Relaxed point defects in Ag2HgSnSe3S (Cm)

Each is one defect in a periodic cell, named by the atoms that it adds and removes. Nearby atoms may have rearranged, and its site needn't be the most stable one. Unless it was free, the lattice is the bulk crystal's, which may come from another functional.

Hg in place of one S atom (Ag12Hg7S5Se18Sn6, charge -2), loosely relaxed in r2SCAN+rVV10:
48
Lattice="4.1238 8.426 -6.0805 4.1979 8.426 6.0722 8.3217 -8.426 -0.0083" pbc="T T T"
S 8.159 4.257 -4.446
Hg 5.522 8.096 -3.718
Sn 10.771 -0.056 -3.192
Sn 6.157 12.397 -3.135
Sn 10.479 8.405 -2.99
Hg 10.122 -4.137 -2.855
Hg 10.193 3.972 -2.879
Sn 6.254 4.25 -2.897
Se 6.39 10.337 -1.718
Se 6.222 -2.163 -1.639
Se 2.415 2.011 -1.557
Se 6.208 2.056 -1.61
Se 14.56 5.979 -1.555
Se 10.592 6.312 -1.527
Se 10.382 10.492 -1.462
Se 10.193 -1.962 -1.412
Se 10.333 1.87 -1.38
Se 6.367 6.254 -1.393
Ag 8.685 14 -0.677
Ag 8.486 -5.78 -0.549
Ag 12.646 2.288 -0.232
Ag 4.113 6.266 -0.154
Ag 8.559 6.796 -0.012
Hg 16.366 8.318 -0.029
Ag 8.153 1.985 0.125
Ag 12.461 10.673 0.15
Ag 8.187 11.08 0.092
Ag 4.33 -2.115 0.217
Ag 8.098 -1.907 0.193
Ag 12.597 6.199 0.23
Ag 4.455 2.133 0.331
Se 8.363 4.398 1.239
Se 4.246 8.481 1.406
S 8.166 8.793 1.372
Se 8.244 -4.263 1.492
S 12.368 4.085 1.545
S 3.978 4.301 1.478
Se 12.642 8.448 1.487
Se 4.233 -0.026 1.72
S 8.348 0.06 1.684
Se 8.35 13.064 1.724
Hg 10.336 8.337 2.684
Hg 6.183 3.981 2.784
Sn 10.314 4.209 2.891
Sn 6.295 8.45 2.91
Hg 10.561 -0.166 3.126
Se 6.706 6.323 4.266
Se 10.331 2.21 4.471

Hg in place of one S atom (Ag12Hg7S5Se18Sn6, charge +1, atomic moments summing to 0.7 μB), relaxed in r2SCAN+rVV10:
48
Lattice="4.1238 8.426 -6.0805 4.1979 8.426 6.0722 8.3217 -8.426 -0.0083" pbc="T T T"
Hg 4.579 8.379 -4.926
S 8.261 4.288 -4.505
Sn 10.496 -0.025 -3.158
Sn 6.281 4.23 -3.122
Hg 2.14 4.268 -3.057
Hg 10.451 4.128 -3.017
Hg 6.788 8.363 -2.878
Se 6.217 -2.206 -1.581
Se 10.114 -2.027 -1.559
Se 2.243 2 -1.614
Se 6.185 2.176 -1.616
Se 6.017 6.244 -1.552
Se 14.308 6.212 -1.615
Se 10.383 6.382 -1.578
Se 10.317 10.479 -1.587
Se 6.111 10.554 -1.567
Se 10.195 1.975 -1.541
Ag 8.299 -6.151 -0.506
Ag 8.273 14.507 -0.503
Ag 8.189 6.583 -0.158
Ag 12.257 2.262 -0.053
Ag 4.146 -2.22 0.049
Ag 3.825 6.183 -0.018
Ag 8.194 10.478 0.019
Ag 8.134 1.996 0.123
Ag 4.208 2.361 0.114
Ag 12.283 10.744 0.103
Ag 8.118 -2.077 0.221
Ag 12.312 6.183 0.196
Se 8.518 4.321 1.265
Se 4.32 8.435 1.309
Se 12.614 8.478 1.349
Se 8.418 -4.393 1.397
Se 4.477 0.043 1.356
Se 8.438 12.733 1.375
S 8.379 -0.009 1.528
S 12.463 4.136 1.549
S 8.326 8.458 1.458
S 4.135 4.305 1.587
Hg 6.453 4.142 2.886
Sn 10.472 4.194 2.93
Sn 6.355 8.421 2.86
Hg 10.499 8.38 2.936
Sn 6.466 -0.004 2.996
Hg 10.63 -0.036 2.972
Sn 2.147 4.157 2.957
Se 6.389 6.385 4.409
Se 10.209 2.153 4.469

Hg in place of one S atom (Ag12Hg7S5Se18Sn6, charge -1, atomic moments summing to 0.7 μB), relaxed in r2SCAN+rVV10:
48
Lattice="4.1238 8.426 -6.0805 4.1979 8.426 6.0722 8.3217 -8.426 -0.0083" pbc="T T T"
Hg 4.278 8.382 -5.799
S 8.219 4.213 -4.503
Hg 5.576 8.331 -3.168
Hg 10.312 -4.034 -2.988
Sn 10.905 -0.045 -3.003
Sn 6.272 4.212 -3.039
Sn 10.38 8.399 -3.04
Hg 10.341 4.029 -2.921
Se 2.358 2.058 -1.66
Se 6.142 -2.139 -1.639
Se 6.155 2.092 -1.633
Se 14.458 6.178 -1.639
Se 6.229 10.577 -1.591
Se 6.242 6.205 -1.48
Se 10.478 6.342 -1.538
Se 10.407 10.453 -1.49
Se 10.163 -1.992 -1.384
Se 10.196 1.926 -1.406
Ag 8.497 14.167 -0.679
Ag 8.414 -5.825 -0.62
Ag 12.398 2.316 -0.12
Ag 4.04 6.191 -0.049
Ag 8.367 6.609 -0.031
Ag 8.043 1.926 0.138
Ag 8.248 10.647 0.061
Ag 4.244 -2.132 0.229
Ag 8.005 -1.965 0.157
Ag 4.266 2.145 0.221
Ag 12.47 6.222 0.16
Ag 12.438 10.604 0.156
Se 8.424 4.286 1.25
Se 4.331 8.469 1.326
Se 8.304 -4.28 1.436
S 4.087 4.252 1.536
Se 12.927 8.413 1.452
S 8.353 8.563 1.457
Se 8.395 12.821 1.512
S 8.244 -0.008 1.635
S 12.414 4.169 1.553
Se 4.114 0.008 1.67
Hg 10.686 8.397 2.781
Hg 6.331 4.048 2.887
Sn 2.088 4.131 2.918
Sn 10.386 4.245 2.897
Sn 6.383 8.438 2.869
Hg 10.58 -0.033 2.966
Se 6.606 6.347 4.342
Se 10.282 2.207 4.428

Hg in place of one Se atom (Ag12Hg7S6Se17Sn6, charge +2), relaxed in r2SCAN+rVV10:
48
Lattice="4.1238 8.426 -6.0805 4.1979 8.426 6.0722 8.3217 -8.426 -0.0083" pbc="T T T"
S 8.274 4.164 -4.586
S 4.114 8.279 -4.575
Hg 10.516 4.658 -3.426
Sn 10.46 -0.064 -3.184
Hg 6.36 8.286 -3.18
Hg 2.267 4.165 -3.09
Sn 6.321 4.183 -3.114
Se 6.05 10.523 -1.675
Se 10.321 -2.04 -1.585
Se 1.978 2.029 -1.562
Se 6.301 2.089 -1.645
Se 6.158 6.195 -1.557
Se 14.512 6.213 -1.633
Se 10.254 6.478 -1.589
Se 10.328 10.531 -1.569
Se 6.155 -2.192 -1.55
Hg 10.352 2.315 -1.469
Ag 12.356 6.04 -0.163
Ag 4.133 2.277 -0.133
Ag 8.121 10.436 -0.095
Ag 8.288 14.819 -0.115
Ag 8.18 -6.619 0.031
Ag 8.237 -1.96 0.003
Ag 4.011 6.069 -0.001
Ag 8.156 6.642 0.022
Ag 12.387 10.577 0.048
Ag 4.075 -2.221 0.088
Ag 8.02 2.068 0.259
Ag 12.705 2.325 0.281
Se 8.494 -4.29 1.255
Se 4.333 0.068 1.324
Se 8.552 4.341 1.302
Se 12.683 8.285 1.261
Se 4.341 8.36 1.308
Se 8.515 12.638 1.339
S 8.313 -0.011 1.531
S 4.145 4.145 1.523
S 8.336 8.555 1.529
S 12.482 4.326 1.605
Hg 10.578 -0.003 2.929
Sn 6.325 0.102 2.94
Sn 2.164 4.171 2.928
Hg 6.398 4.221 2.893
Hg 10.601 8.294 2.875
Sn 6.36 8.451 2.93
Sn 10.494 4.195 3.001
Se 10.349 2.136 4.492
Se 6.294 6.401 4.453

Hg in place of one Se atom (Ag12Hg7S6Se17Sn6, charge -2), loosely relaxed in r2SCAN+rVV10:
48
Lattice="4.1238 8.426 -6.0805 4.1979 8.426 6.0722 8.3217 -8.426 -0.0083" pbc="T T T"
S 12.35 0.032 -4.38
S 8.427 4.6 -4.39
Hg 6.891 8.283 -4.123
Hg 2.278 4.283 -3.116
Sn 6.345 4.502 -3.111
Sn 10.14 8.443 -3.147
Sn 10.377 0.007 -3.028
Sn 6.312 12.469 -3.019
Hg 10.713 4.314 -2.836
Se 6.264 2.387 -1.686
Se 6.038 6.543 -1.672
Se 6.207 10.319 -1.74
Se 6.245 -2.33 -1.644
Se 1.84 2.022 -1.643
Se 14.527 6.157 -1.586
Se 10.327 -2.05 -1.476
Se 10.25 2.046 -1.488
Se 10.518 6.47 -1.388
Se 10.616 10.368 -1.33
Ag 3.959 2.734 -0.374
Ag 3.895 -2.532 -0.312
Ag 8.174 6.55 -0.225
Ag 8.264 10.385 -0.176
Ag 12.509 2.184 -0.14
Hg 4.921 0.085 -0.011
Ag 8.075 -6.506 0.134
Ag 8.165 -1.88 0.099
Ag 4.196 5.879 0.086
Ag 8.145 15.007 0.132
Ag 8.113 1.953 0.164
Ag 12.571 6.224 0.241
Ag 12.653 10.997 0.274
Se 8.506 4.315 1.35
Se 4.343 8.326 1.28
Se 8.548 12.648 1.325
Se 8.523 -4.215 1.409
Se 12.574 8.558 1.44
S 12.545 4.076 1.486
S 8.285 8.446 1.479
S 8.248 0.009 1.656
S 4.214 3.987 1.684
Hg 10.491 -0.179 2.774
Sn 10.564 4.055 2.895
Sn 6.326 8.4 2.898
Hg 10.401 8.42 3.007
Hg 6.566 3.934 3.11
Se 10.353 2.04 4.441
Se 6.005 6.334 4.364

Hg in place of one Se atom (Ag12Hg7S6Se17Sn6, charge -4), loosely relaxed in r2SCAN+rVV10:
48
Lattice="4.1238 8.426 -6.0805 4.1979 8.426 6.0722 8.3217 -8.426 -0.0083" pbc="T T T"
S 12.16 -0.045 -4.552
S 8.485 4.437 -4.566
Hg 6.533 8.196 -3.878
Sn 10.27 -0.042 -3.071
Hg 10.587 4.403 -3.069
Hg 6.242 -0.105 -2.74
Sn 6.66 4.126 -2.742
Se 6.369 10.345 -1.903
Se 10.212 -2.211 -1.711
Se 6.155 6.534 -1.691
Se 10.286 2.041 -1.604
Se 14.498 6.283 -1.561
Se 10.524 10.364 -1.467
Se 10.502 6.462 -1.443
Se 5.723 -1.938 -0.975
Se 5.89 2.005 -1.024
Ag 12.606 1.795 -0.345
Ag 3.414 2.8 -0.171
Ag 4.09 5.841 -0.236
Ag 8.199 6.493 -0.1
Ag 8.229 10.443 -0.073
Ag 8.158 -1.866 -0.023
Ag 8.008 -6.437 0.137
Ag 12.568 10.846 0.127
Ag 8.191 14.709 0.14
Ag 8.264 1.961 0.186
Ag 3.26 -2.16 0.276
Ag 12.503 6.184 0.285
Hg 4.579 0.288 0.578
S 12.644 3.853 1.103
Se 8.701 4.321 1.331
Se 4.309 8.171 1.284
Se 8.579 -4.176 1.373
S 8.341 8.474 1.548
Se 12.374 8.5 1.492
Se 8.83 12.556 1.466
S 8.514 -0.041 1.656
S 4.216 4.194 1.651
Hg 6.423 12.565 2.428
Sn 6.306 -0.031 2.84
Sn 6.328 8.35 2.86
Hg 10.689 0.214 3.027
Hg 6.772 3.909 2.971
Sn 10.909 4.644 2.952
Sn 2.22 4.205 3.051
Se 5.974 6.239 4.251
Se 5.86 10.446 4.255
Se 10.374 2.392 4.417

Hg in place of one Se atom (Ag12Hg7S6Se17Sn6, charge +1, atomic moments summing to 0.7 μB), relaxed in r2SCAN+rVV10:
48
Lattice="4.1238 8.426 -6.0805 4.1979 8.426 6.0722 8.3217 -8.426 -0.0083" pbc="T T T"
S 8.273 4.144 -4.597
S 4.077 8.258 -4.606
Hg 10.516 4.629 -3.422
Hg 6.275 8.285 -3.253
Sn 10.466 0.092 -3.087
Hg 2.297 4.23 -3.066
Sn 6.328 4.167 -3.118
Se 6.043 10.511 -1.683
Se 6.132 -2.186 -1.557
Se 10.317 -2.031 -1.591
Se 1.971 2.033 -1.586
Se 6.302 2.078 -1.645
Se 6.179 6.195 -1.583
Se 14.513 6.197 -1.649
Se 10.273 6.487 -1.605
Se 10.337 10.527 -1.574
Hg 10.386 2.537 -1.319
Ag 4.123 2.274 -0.152
Ag 12.366 6.03 -0.163
Ag 8.12 10.38 -0.127
Ag 8.269 14.767 -0.096
Ag 8.183 -6.625 0.018
Ag 8.219 -1.954 -0.024
Ag 4.024 6.046 -0.047
Ag 8.174 6.648 0
Ag 4.061 -2.222 0.107
Ag 12.386 10.536 0.054
Ag 8.001 2.075 0.279
Ag 12.732 2.306 0.327
Se 8.497 -4.29 1.243
Se 4.326 0.071 1.327
Se 8.534 4.359 1.328
Se 4.347 8.326 1.306
Se 12.713 8.262 1.26
Se 8.528 12.574 1.338
S 8.312 -0.019 1.526
S 4.144 4.139 1.515
S 8.335 8.538 1.548
S 12.499 4.33 1.625
Hg 10.645 8.29 2.84
Hg 10.582 -0.004 2.926
Sn 6.323 0.102 2.933
Sn 2.161 4.155 2.918
Hg 6.379 4.225 2.9
Sn 6.357 8.44 2.941
Sn 10.498 4.202 2.996
Se 10.346 2.139 4.486
Se 6.28 6.392 4.464

Hg in place of one Se atom (Ag12Hg7S6Se17Sn6, charge -1, atomic moments summing to 0.6 μB), relaxed in r2SCAN+rVV10:
48
Lattice="4.1238 8.426 -6.0805 4.1979 8.426 6.0722 8.3217 -8.426 -0.0083" pbc="T T T"
S 12.339 0.011 -4.511
S 8.391 4.487 -4.391
Hg 6.471 8.388 -3.285
Sn 10.383 0.011 -3.119
Sn 6.366 4.262 -3.058
Hg 10.705 4.282 -2.913
Se 1.845 2.031 -1.714
Se 10.347 -2.064 -1.614
Se 10.303 2.03 -1.561
Se 14.557 6.219 -1.59
Se 10.561 6.485 -1.552
Se 6.282 -2.213 -1.523
Se 6.252 2.194 -1.533
Se 6.153 6.257 -1.516
Se 10.604 10.325 -1.53
Se 6.239 10.565 -1.543
Ag 3.966 -2.695 -0.4
Ag 3.949 2.646 -0.387
Ag 8.36 6.588 -0.184
Ag 8.418 10.361 -0.13
Ag 8.126 -6.503 0.017
Ag 12.408 2.244 -0.039
Ag 8.329 -1.966 0.117
Ag 4.043 6.048 0.073
Ag 12.524 6.265 0.15
Ag 12.531 10.997 0.145
Ag 8.236 14.899 0.084
Ag 8.252 2.03 0.173
Hg 3.929 -0.021 0.51
Se 8.554 4.369 1.339
Se 4.378 8.39 1.273
Se 8.612 12.6 1.337
Se 8.557 -4.274 1.373
Se 12.575 8.584 1.353
S 12.51 4.194 1.492
S 8.351 8.448 1.5
S 8.41 0.014 1.55
S 4.194 4.073 1.574
Sn 6.151 -0.023 2.686
Hg 10.578 -0.072 2.864
Sn 10.557 4.208 2.936
Sn 6.366 8.382 2.882
Hg 6.46 12.662 2.855
Hg 6.504 3.95 2.973
Sn 2.223 4.15 3.006
Hg 10.493 8.394 2.996
Se 6.055 6.3 4.327
Se 10.349 2.16 4.428

Hg in place of one Sn atom (Ag12Hg7S6Se18Sn5, charge -2), relaxed in r2SCAN+rVV10:
48
Lattice="4.1238 8.426 -6.0805 4.1979 8.426 6.0722 8.3217 -8.426 -0.0083" pbc="T T T"
S 12.441 -0.006 -4.528
S 8.321 4.235 -4.499
Hg 6.489 8.399 -3.237
Sn 10.465 -0.02 -3.135
Sn 6.329 4.232 -3.128
Hg 10.565 4.347 -3.012
Se 6.162 -2.218 -1.585
Se 10.346 -2.071 -1.617
Se 1.992 2.038 -1.595
Se 10.348 2.025 -1.639
Se 6.163 2.188 -1.603
Se 14.521 6.248 -1.611
Se 6.157 6.271 -1.596
Se 6.147 10.57 -1.618
Se 10.338 6.373 -1.467
Se 10.337 10.426 -1.456
Ag 8.206 -6.493 0.014
Ag 4.011 -2.272 0.012
Ag 8.234 -1.988 -0.018
Ag 8.244 2.017 -0.03
Ag 4.042 2.314 0.006
Ag 12.369 2.282 -0.018
Ag 12.418 6.144 0.007
Ag 4.054 6.176 0.018
Ag 8.204 6.51 0.005
Ag 8.18 10.384 -0.005
Ag 12.415 10.748 0.004
Ag 8.263 14.939 -0.023
Se 4.315 0.019 1.206
Se 4.361 8.448 1.34
Se 12.667 8.436 1.326
Se 8.522 12.667 1.327
Se 8.494 -4.235 1.352
S 8.373 0.013 1.366
Se 8.451 4.244 1.37
S 8.309 8.452 1.548
S 4.16 4.237 1.556
S 12.473 4.198 1.551
Hg 10.42 -0.044 2.779
Hg 6.37 -0.03 2.914
Sn 10.476 4.175 2.938
Hg 10.569 8.394 2.948
Hg 6.419 12.608 2.913
Sn 2.181 4.196 2.958
Sn 6.339 8.413 2.96
Hg 6.386 4.002 3.052
Se 6.205 6.353 4.423
Se 10.382 2.126 4.456

Hg in place of one Sn atom (Ag12Hg7S6Se18Sn5, charge -1, atomic moments summing to 0.8 μB), relaxed in r2SCAN+rVV10:
48
Lattice="4.1238 8.426 -6.0805 4.1979 8.426 6.0722 8.3217 -8.426 -0.0083" pbc="T T T"
S 12.449 0.005 -4.538
S 8.326 4.251 -4.505
Hg 6.491 8.401 -3.22
Sn 10.471 -0.012 -3.146
Sn 6.327 4.232 -3.134
Hg 10.569 4.34 -3.01
Se 6.167 -2.214 -1.591
Se 10.364 -2.06 -1.62
Se 1.979 2.032 -1.592
Se 10.362 2.032 -1.632
Se 6.167 2.186 -1.608
Se 14.508 6.242 -1.607
Se 6.162 6.27 -1.598
Se 6.162 10.569 -1.614
Se 10.329 6.386 -1.473
Se 10.336 10.424 -1.463
Ag 8.191 -6.476 0.023
Ag 4.017 -2.271 0.003
Ag 8.246 -1.973 -0.032
Ag 8.25 1.982 -0.038
Ag 4.037 2.315 -0.01
Ag 12.382 2.272 -0.008
Ag 12.399 6.145 0.014
Ag 4.068 6.161 0.03
Ag 8.209 6.487 0.025
Ag 8.2 10.389 0.013
Ag 12.399 10.754 0.021
Ag 8.246 14.948 -0.019
Se 4.306 0.019 1.198
Se 8.487 -4.21 1.344
Se 4.344 8.437 1.335
Se 12.664 8.44 1.316
Se 8.515 12.672 1.317
S 8.378 0.006 1.381
Se 8.451 4.21 1.352
S 12.482 4.2 1.542
S 8.298 8.442 1.545
S 4.166 4.216 1.556
Hg 10.429 -0.041 2.813
Hg 6.356 -0.028 2.901
Sn 10.483 4.177 2.931
Hg 10.567 8.395 2.941
Hg 6.425 12.604 2.926
Sn 2.181 4.195 2.956
Sn 6.326 8.409 2.954
Hg 6.402 4.023 3.055
Se 6.196 6.352 4.436
Se 10.369 2.137 4.459

Sn in place of one S atom (Ag12Hg6S5Se18Sn7, charge -2), loosely relaxed in r2SCAN+rVV10:
48
Lattice="4.1238 8.426 -6.0805 4.1979 8.426 6.0722 8.3217 -8.426 -0.0083" pbc="T T T"
Sn 12.169 0.391 -5.375
S 8.24 4.196 -4.418
Hg 5.839 7.983 -3.564
Sn 10.414 0.005 -3.173
Hg 10.549 3.98 -3.107
Sn 6.299 4.064 -2.955
Sn 14.51 4.354 -2.707
Se 6.013 10.233 -1.948
Se 2.181 2.075 -1.69
Se 6.156 -2.207 -1.584
Se 10.27 -2.069 -1.594
Se 10.556 6.297 -1.561
Se 10.413 10.444 -1.617
Se 10.164 1.94 -1.475
Se 6.172 6.146 -1.513
Se 6.097 2.106 -1.342
Se 15.144 6.81 -0.717
Ag 8.233 -5.67 -0.614
Ag 8.059 10.194 -0.436
Ag 12.459 2.297 -0.211
Ag 8.358 6.698 -0.194
Ag 4.046 -2.332 0.047
Ag 8.181 -1.927 0.033
Ag 3.997 6.179 0.049
Ag 12.663 6.279 -0.022
Ag 12.408 10.686 0.094
Ag 8.16 1.946 0.278
Ag 3.942 2.135 0.286
Ag 9.276 14.703 0.441
Se 8.438 4.394 1.198
Se 4.221 8.488 1.346
Se 8.49 -4.132 1.44
S 12.477 4.198 1.414
Se 8.604 12.355 1.356
Se 4.419 -0.132 1.467
S 8.247 8.544 1.453
Se 12.401 8.464 1.491
S 3.924 4.218 1.584
S 8.471 -0.063 1.671
Hg 6.201 4.003 2.638
Sn 10.449 4.312 2.776
Hg 6.411 12.765 2.809
Sn 6.28 8.435 2.866
Sn 6.425 -0.09 2.996
Hg 10.323 8.458 3.056
Hg 10.663 -0.176 3.203
Se 6.412 6.285 4.222
Se 10.172 2.306 4.285

Sn in place of one S atom (Ag12Hg6S5Se18Sn7, charge -1, atomic moments summing to 0.6 μB), relaxed in r2SCAN+rVV10:
48
Lattice="4.1238 8.426 -6.0805 4.1979 8.426 6.0722 8.3217 -8.426 -0.0083" pbc="T T T"
Sn 12.103 0.184 -5.478
S 8.202 4.227 -4.447
Hg 5.807 8.148 -3.599
Sn 10.423 0.041 -3.184
Hg 10.399 4.136 -3.001
Sn 6.281 4.13 -2.942
Sn 6.264 12.707 -2.887
Se 6.139 10.361 -1.823
Se 2.225 2.101 -1.667
Se 6.186 -2.215 -1.578
Se 6.154 6.259 -1.565
Se 10.426 10.47 -1.606
Se 10.28 -1.982 -1.55
Se 10.209 1.975 -1.485
Se 10.51 6.366 -1.489
Se 6.17 2.122 -1.384
Se 15.06 6.345 -1.152
Ag 8.29 -5.792 -0.556
Ag 12.468 2.332 -0.195
Ag 8.157 10.339 -0.248
Ag 12.702 6.262 -0.053
Ag 8.271 6.628 -0.129
Ag 4.063 -2.304 0.011
Ag 8.196 -2.079 0.086
Ag 4.034 6.255 0.057
Ag 12.4 10.666 0.135
Ag 4.053 2.137 0.238
Ag 8.218 1.865 0.253
Ag 9.353 14.661 0.401
Se 8.443 4.321 1.196
Se 12.538 0.117 1.354
S 12.452 4.223 1.441
Se 8.527 12.452 1.439
Se 8.41 -4.258 1.513
Se 4.369 -0.116 1.473
S 3.986 4.243 1.522
Se 12.427 8.424 1.467
S 8.247 8.519 1.467
S 8.39 -0.135 1.656
Hg 6.252 4.015 2.684
Sn 10.431 4.286 2.805
Hg 14.626 4.401 2.888
Sn 6.273 8.482 2.868
Sn 6.368 -0.065 3.01
Hg 10.336 8.447 3.032
Hg 10.569 -0.154 3.146
Se 6.422 6.318 4.198
Se 10.21 2.276 4.351

Sn in place of one Se atom (Ag12Hg6S6Se17Sn7, charge -2), relaxed in r2SCAN+rVV10:
48
Lattice="4.1238 8.426 -6.0805 4.1979 8.426 6.0722 8.3217 -8.426 -0.0083" pbc="T T T"
S 12.359 -0.012 -4.675
S 8.489 4.097 -4.268
Hg 6.15 8.264 -3.272
Sn 10.458 -0.156 -3.08
Sn 6.355 4.195 -3.122
Sn 10.358 8.323 -3.01
Hg 11.037 3.583 -2.764
Se 10.314 -2.387 -1.782
Se 14.537 6.389 -1.778
Se 6.327 10.668 -1.763
Se 6.039 2.088 -1.732
Se 10.302 6.195 -1.682
Se 6.168 -2.18 -1.568
Se 2.083 1.644 -1.496
Se 6.156 6.228 -1.544
Se 10.367 10.35 -1.453
Sn 10.103 1.679 -0.96
Ag 12.633 3.098 -0.381
Ag 8.341 14.987 -0.277
Ag 8.35 -1.805 -0.144
Ag 12.392 6.11 -0.128
Ag 8.28 6.694 -0.088
Ag 8.254 -6.35 -0.034
Ag 4.087 2.448 0.046
Ag 3.905 6.371 -0.018
Ag 8.179 10.452 0.113
Ag 12.475 10.78 0.078
Ag 7.721 2.198 0.213
Ag 4.298 -2.326 0.384
Se 12.078 0.531 0.54
Se 12.736 8.371 1.246
Se 8.539 -4.085 1.282
Se 8.533 12.778 1.336
Se 4.278 0.113 1.423
Se 8.413 4.402 1.423
S 8.077 0.052 1.513
S 4.305 4.434 1.511
S 8.264 8.479 1.59
S 12.556 4.373 1.705
Hg 10.523 0.063 2.618
Hg 10.548 8.236 2.687
Sn 2.269 4.306 2.809
Sn 6.035 8.08 2.769
Sn 10.48 4.219 2.95
Hg 6.633 12.089 3.058
Hg 6.423 4.151 3.231
Se 10.374 2.137 4.419
Se 6.536 6.296 4.701

Sn in place of one Ag atom (Ag11Hg6S6Se18Sn7, charge +3), relaxed in r2SCAN+rVV10:
48
Lattice="4.1238 8.426 -6.0805 4.1979 8.426 6.0722 8.3217 -8.426 -0.0083" pbc="T T T"
S 12.423 0.147 -4.651
S 8.19 4.231 -4.612
Sn 10.347 0.097 -3.159
Sn 6.252 4.193 -3.139
Hg 6.673 8.29 -3.071
Hg 10.197 4.256 -3.041
Se 10.418 -1.921 -1.587
Se 2.101 2.063 -1.557
Se 10.308 2.072 -1.572
Se 6.158 2.157 -1.607
Se 14.442 6.095 -1.561
Se 6.125 6.221 -1.584
Se 10.337 6.418 -1.561
Se 10.366 10.45 -1.59
Se 6.163 10.465 -1.625
Se 6.164 -2.185 -1.549
Sn 8.295 -6.334 -0.084
Ag 8.261 -1.907 -0.063
Ag 12.393 2.339 -0.081
Ag 4.005 -2.251 -0.037
Ag 8.181 1.946 0.009
Ag 12.345 6.078 0.041
Ag 8.187 6.528 -0.001
Ag 8.228 10.352 -0.037
Ag 12.375 10.654 0.029
Ag 8.21 14.953 0.013
Ag 4.146 2.323 0.06
Ag 4.077 6.246 0.102
Se 4.452 -0.001 1.263
Se 8.545 4.219 1.317
Se 12.595 8.378 1.293
Se 4.322 8.546 1.339
Se 8.469 12.639 1.288
Se 8.427 -4.192 1.376
S 8.368 -0.006 1.525
S 4.188 4.262 1.545
S 12.493 4.155 1.574
S 8.273 8.458 1.563
Hg 10.577 -0.366 2.825
Hg 6.398 12.906 2.832
Sn 6.397 -0.005 2.945
Hg 6.468 4.146 2.928
Sn 10.51 4.268 2.947
Sn 6.297 8.314 2.939
Hg 10.513 8.4 2.94
Sn 2.272 4.083 2.985
Se 10.388 2.087 4.495
Se 6.151 6.326 4.483

Sn in place of one Ag atom (Ag11Hg6S6Se18Sn7, charge +1), relaxed in r2SCAN+rVV10:
48
Lattice="4.1238 8.426 -6.0805 4.1979 8.426 6.0722 8.3217 -8.426 -0.0083" pbc="T T T"
S 8.26 4.227 -4.545
S 4.146 8.184 -4.229
Hg 10.426 4.14 -3.102
Sn 6.285 4.199 -3.125
Sn 10.405 -0.07 -3.002
Hg 6.542 8.364 -2.997
Se 2.144 2.113 -1.763
Se 6.068 -2.161 -1.632
Se 6.156 2.167 -1.589
Se 14.511 6.24 -1.568
Se 10.38 6.378 -1.627
Se 10.353 10.441 -1.565
Se 6.155 10.586 -1.576
Se 10.255 -2.111 -1.487
Se 10.317 2.011 -1.529
Se 6.133 6.189 -1.538
Ag 8.07 -1.909 -0.051
Ag 8.256 6.533 -0.108
Sn 8.288 -6.598 -0.039
Ag 4 -2.262 0.023
Ag 8.18 1.969 0.03
Ag 4.037 2.279 0.032
Ag 12.383 2.315 0
Ag 12.385 6.208 0.005
Ag 8.215 10.386 -0.005
Ag 12.429 10.695 0.022
Ag 8.27 15.016 -0.031
Ag 4.022 6.146 0.055
Se 4.361 0.005 1.336
Se 8.466 4.277 1.257
Se 4.356 8.455 1.287
Se 8.548 12.674 1.25
Se 8.485 -4.139 1.385
Se 12.696 8.439 1.358
S 8.321 0 1.507
S 12.469 4.25 1.51
S 8.335 8.42 1.476
S 4.166 4.202 1.565
Hg 10.572 -0.136 2.845
Hg 6.439 12.824 2.791
Sn 6.371 0.003 2.946
Hg 6.446 4.15 2.948
Sn 10.457 4.287 2.857
Sn 6.368 8.395 2.879
Hg 10.543 8.453 2.911
Sn 2.215 4.193 2.989
Se 10.262 2.192 4.299
Se 6.205 6.399 4.444

Sn in place of one Ag atom (Ag11Hg6S6Se18Sn7, charge +2, atomic moments summing to 0.7 μB), loosely relaxed in r2SCAN+rVV10:
48
Lattice="4.1238 8.426 -6.0805 4.1979 8.426 6.0722 8.3217 -8.426 -0.0083" pbc="T T T"
S 8.235 4.241 -4.573
S 4.133 8.42 -4.442
Sn 10.384 0.007 -3.082
Sn 6.275 4.196 -3.133
Hg 10.339 4.191 -3.076
Hg 6.582 8.341 -3.043
Se 2.126 2.068 -1.668
Se 6.123 -2.176 -1.587
Se 6.16 2.161 -1.598
Se 6.117 6.214 -1.573
Se 14.487 6.185 -1.558
Se 10.36 6.393 -1.592
Se 10.356 10.439 -1.576
Se 6.16 10.534 -1.591
Se 10.332 -2.025 -1.544
Se 10.317 2.034 -1.547
Sn 8.288 -6.435 -0.07
Ag 8.215 6.519 -0.068
Ag 3.997 -2.251 -0.015
Ag 8.17 -1.933 -0.039
Ag 8.182 1.957 0.022
Ag 4.084 2.29 0.04
Ag 12.388 2.325 -0.03
Ag 12.37 6.152 0.028
Ag 8.224 10.372 -0.018
Ag 12.401 10.693 0.028
Ag 8.236 14.988 0.007
Ag 4.04 6.183 0.072
Se 4.396 0 1.305
Se 8.498 4.249 1.286
Se 12.651 8.421 1.324
Se 4.343 8.488 1.303
Se 8.508 12.656 1.277
Se 8.471 -4.157 1.403
S 8.337 -0.007 1.513
S 12.481 4.208 1.544
S 8.311 8.427 1.509
S 4.179 4.223 1.552
Hg 10.574 -0.231 2.833
Hg 6.421 12.825 2.834
Sn 6.377 -0.006 2.946
Hg 6.45 4.145 2.94
Sn 10.479 4.281 2.895
Sn 6.339 8.35 2.898
Hg 10.532 8.422 2.927
Sn 2.255 4.147 3.001
Se 10.294 2.136 4.374
Se 6.171 6.36 4.46
